Relaxed structures: In0.3125Ga0.6875As/Al0.9375Ga0.0625As0.9375Sb0.0625 on GaAs(001)

Each layer is strained to the substrate's lattice, and an alloy is one quasirandom cell.

A superlattice of the two layers (Al23As47Ga16In9Sb), relaxed in r2SCAN:
96
Lattice="7.9917 0 0 0 7.9917 0 0 0 34.9813" pbc="T T T"
In 0.031 4.027 0.781
Ga 3.963 4.018 0.768
In 0.038 7.957 0.776
In 3.963 7.979 0.76
As 5.897 4.086 2.241
As 5.992 7.898 2.332
As 2.09 3.998 2.366
As 2.005 0.003 2.458
Ga 2.017 2.018 3.836
In 5.982 2.02 3.795
Ga 2.015 5.977 3.822
Ga 5.973 5.971 3.769
As 4.02 5.988 5.229
As 7.965 5.974 5.202
As 0.081 2.007 5.322
As 3.919 1.998 5.344
Ga 4.002 4.028 6.684
Ga 7.984 4.026 6.682
Ga 4.001 7.954 6.683
Ga 7.984 7.952 6.68
As 1.999 4.094 8.048
As 5.977 0 8.135
As 5.991 3.996 8.115
As 2.008 7.889 8.066
Ga 2.016 5.978 9.547
In 2.018 2.008 9.568
Ga 5.971 2.013 9.567
Ga 5.976 5.98 9.554
As 0.014 5.992 10.906
As 7.893 1.991 11.031
As 3.982 5.913 10.997
As 4.09 2.094 11.122
In 0.008 4.035 12.592
Ga 3.998 4.045 12.586
In 0.01 7.945 12.598
In 3.995 7.96 12.595
As 2.094 4.001 14.146
As 5.903 4.118 14.093
As 2.004 0.007 14.249
As 5.997 7.876 14.199
Ga 2.022 2.026 15.619
In 5.981 2.028 15.613
Ga 2.019 5.977 15.613
Ga 5.974 5.969 15.658
As 0.012 5.968 17.041
As 0.098 2.02 17.118
As 3.984 5.987 17.078
As 3.906 2.004 17.154
Al 0.025 4.012 18.512
Al 3.975 4.015 18.518
Al 0.024 7.973 18.471
Al 3.976 7.973 18.505
As 5.995 4.003 19.901
As 1.994 7.967 19.931
As 6.001 7.985 19.884
As 2 4.019 19.95
Al 2.007 1.995 21.321
Al 5.986 1.995 21.304
Al 5.997 5.996 21.328
Al 1.996 5.996 21.374
As 4.001 1.992 22.746
As 7.988 1.996 22.701
As 4.008 6 22.767
As 7.98 5.995 22.765
Al 7.988 0.029 24.141
Al 7.988 3.966 24.136
Al 4 0.005 24.184
Ga 3.999 3.993 24.18
As 1.977 0.025 25.571
As 6.015 0.026 25.577
As 1.971 3.971 25.577
As 6.02 3.97 25.582
Al 1.896 5.998 26.946
Al 6.096 5.997 26.946
Al 1.989 1.994 27.036
Al 6.002 1.994 27.037
As 3.997 1.994 28.447
As 7.989 1.988 28.47
Sb 3.997 5.996 28.458
As 7.99 6.003 28.479
Al 7.986 0.009 29.925
Al 7.986 3.987 29.883
Al 3.999 0.103 29.974
Al 3.999 3.891 29.963
As 1.978 3.966 31.322
As 6.011 3.973 31.344
As 1.997 0.029 31.364
As 5.991 0.023 31.385
Al 2.016 5.974 32.717
Al 1.992 2.018 32.795
Al 5.996 2.018 32.811
Al 5.969 5.974 32.762
As 0.019 5.99 34.083
As 0.006 1.998 34.174
As 3.985 2.097 34.225
As 3.967 5.902 34.182
